Relaxed structures from a DFT study of an adlayer of C6H6 on Mo/Si-terminated tetragonal MoSi2(110)

They can include metastable forms and reference structures, such as a clean host or a free molecule. Learned potentials proposed many of the starting structures, and made any amorphous part.

A slab (C36H36Mo36Si72), relaxed in rev-vdW-DF2 with the first 54 atoms held:
180
Lattice="13.6297 0 0 -6.8034 11.8102 0 0 0 25" pbc="T T F"
Si 3.422 0.648 6
Si 7.966 0.648 6
Si 12.509 0.648 6
Mo 1.138 1.968 6
Mo 5.681 1.968 6
Mo 10.224 1.968 6
Si -1.147 3.289 6
Si 3.396 3.289 6
Si 7.94 3.289 6
Si 1.154 4.585 6
Si 5.698 4.585 6
Si 10.241 4.585 6
Mo -1.13 5.905 6
Mo 3.413 5.905 6
Mo 7.956 5.905 6
Si -3.415 7.226 6
Si 1.129 7.226 6
Si 5.672 7.226 6
Si -1.113 8.521 6
Si 3.43 8.521 6
Si 7.973 8.521 6
Mo -3.398 9.842 6
Mo 1.145 9.842 6
Mo 5.689 9.842 6
Si -5.683 11.162 6
Si -1.139 11.162 6
Si 3.404 11.162 6
Mo 0 0 8.274
Mo 4.543 0 8.274
Mo 9.086 0 8.274
Si 2.259 1.321 8.274
Si 6.802 1.321 8.274
Si 11.345 1.321 8.274
Si 0.017 2.616 8.274
Si 4.56 2.616 8.274
Si 9.103 2.616 8.274
Mo -2.268 3.937 8.274
Mo 2.275 3.937 8.274
Mo 6.819 3.937 8.274
Si -0.009 5.257 8.274
Si 4.534 5.257 8.274
Si 9.077 5.257 8.274
Si -2.251 6.553 8.274
Si 2.292 6.553 8.274
Si 6.835 6.553 8.274
Mo -4.536 7.873 8.274
Mo 0.008 7.873 8.274
Mo 4.551 7.873 8.274
Si -2.277 9.194 8.274
Si 2.266 9.194 8.274
Si 6.809 9.194 8.274
Si -4.519 10.49 8.274
Si 0.024 10.49 8.274
Si 4.568 10.49 8.274
Mo 1.137 1.969 10.513
Mo 5.682 1.969 10.536
Mo 10.216 1.96 10.525
Mo -1.125 5.915 10.524
Mo 3.415 5.904 10.506
Mo 7.956 5.907 10.531
Mo -3.396 9.843 10.542
Mo 1.145 9.841 10.537
Mo 5.689 9.842 10.51
Si 7.966 0.648 10.572
Si 12.509 0.649 10.564
Si 3.42 0.651 10.57
Si -1.147 3.288 10.565
Si 3.393 3.289 10.561
Si 7.942 3.289 10.572
Si 1.151 4.585 10.564
Si 5.696 4.588 10.565
Si 10.243 4.583 10.56
Si -3.413 7.224 10.571
Si 1.127 7.225 10.573
Si 5.671 7.226 10.559
Si -1.111 8.52 10.582
Si 3.43 8.52 10.561
Si 7.971 8.524 10.568
Si -5.685 11.164 10.567
Si -1.14 11.163 10.571
Si 3.407 11.162 10.569
Mo -0.004 0.004 12.715
Mo 2.273 3.939 12.708
Mo 11.358 3.935 12.71
Mo 4.552 7.871 12.707
Mo 4.539 0.01 12.76
Si 2.222 1.342 12.821
Si 6.794 1.343 12.806
Si 11.344 1.345 12.804
Si 0.038 2.608 12.827
Si 4.565 2.632 12.796
Si 9.14 2.617 12.835
Mo 6.812 3.947 12.751
Si -0.038 5.239 12.824
Si 4.497 5.278 12.812
Si 9.072 5.266 12.8
Si -2.23 6.52 12.821
Si 2.32 6.531 12.787
Si 6.838 6.564 12.794
Mo 0.018 7.866 12.777
Mo 9.086 7.872 12.756
Si -2.293 9.206 12.815
Si 2.27 9.199 12.805
Si 6.776 9.215 12.818
Si -4.513 10.499 12.811
Si 0.048 10.479 12.817
Si 4.599 10.466 12.805
Mo 2.287 11.8 12.756
H 5.109 0.452 14.779
H 7.209 4.559 14.758
H -4.011 8.233 14.806
H 9.434 0.508 14.878
H 0.169 8.869 15.341
H 2.302 7.615 15.467
C 4.369 0.19 15.58
H 3.496 2.167 15.593
H 11.522 2.967 15.592
C 6.63 4.092 15.597
H 5.133 5.651 15.605
C 0.154 7.81 15.616
C 8.848 7.956 15.572
H -5.69 9.919 15.554
H 4.486 10.811 15.611
C 2.44 11.515 15.633
C 1.366 7.111 15.717
H -0.179 1.42 15.841
H 9.62 5.956 15.844
H -1.669 10.002 15.831
H 7.169 0.245 15.906
H 8.06 2.499 15.867
C -1.041 7.188 16.006
H -1.985 7.736 15.956
C 7.978 8.942 16.045
C 3.544 1.195 16.09
C 5.535 4.778 16.128
C 3.507 10.739 16.093
H 2.318 5.233 16.203
C 1.377 5.787 16.161
C 8.937 6.721 16.224
C -2.334 10.768 16.232
C 7.187 3.009 16.281
C 1.196 11.445 16.266
C 11.624 2.368 16.504
C 0.182 5.17 16.535
C -1.024 5.874 16.474
C 12.705 1.494 16.64
H -1.951 5.388 16.783
H 0.184 4.133 16.88
C 2.801 0.956 17.246
C 7.175 8.681 17.155
C 3.321 9.882 17.177
C 4.984 4.365 17.34
C 8.146 6.471 17.344
H 9.825 3.151 17.41
C -3.073 10.533 17.39
C 1.022 10.606 17.367
C 10.67 2.466 17.518
C 6.636 2.601 17.497
H 4.149 9.26 17.525
H 6.491 9.451 17.518
H 2.151 1.738 17.646
C 12.825 0.714 17.792
H 4.131 4.901 17.762
H 8.202 5.504 17.849
C 7.26 7.448 17.805
C 2.083 9.819 17.82
H 0.039 0.029 17.896
H -3.006 9.566 17.895
H 0.049 10.555 17.861
C -3.909 11.532 17.895
H 7.068 1.752 18.032
C 5.534 3.277 18.025
C 10.788 1.681 18.667
H 6.632 7.243 18.675
H 1.941 9.148 18.669
C 11.866 0.804 18.803
H -4.487 11.347 18.803
H 5.1 2.953 18.973
H 10.036 1.75 19.456
H 11.956 0.184 19.698
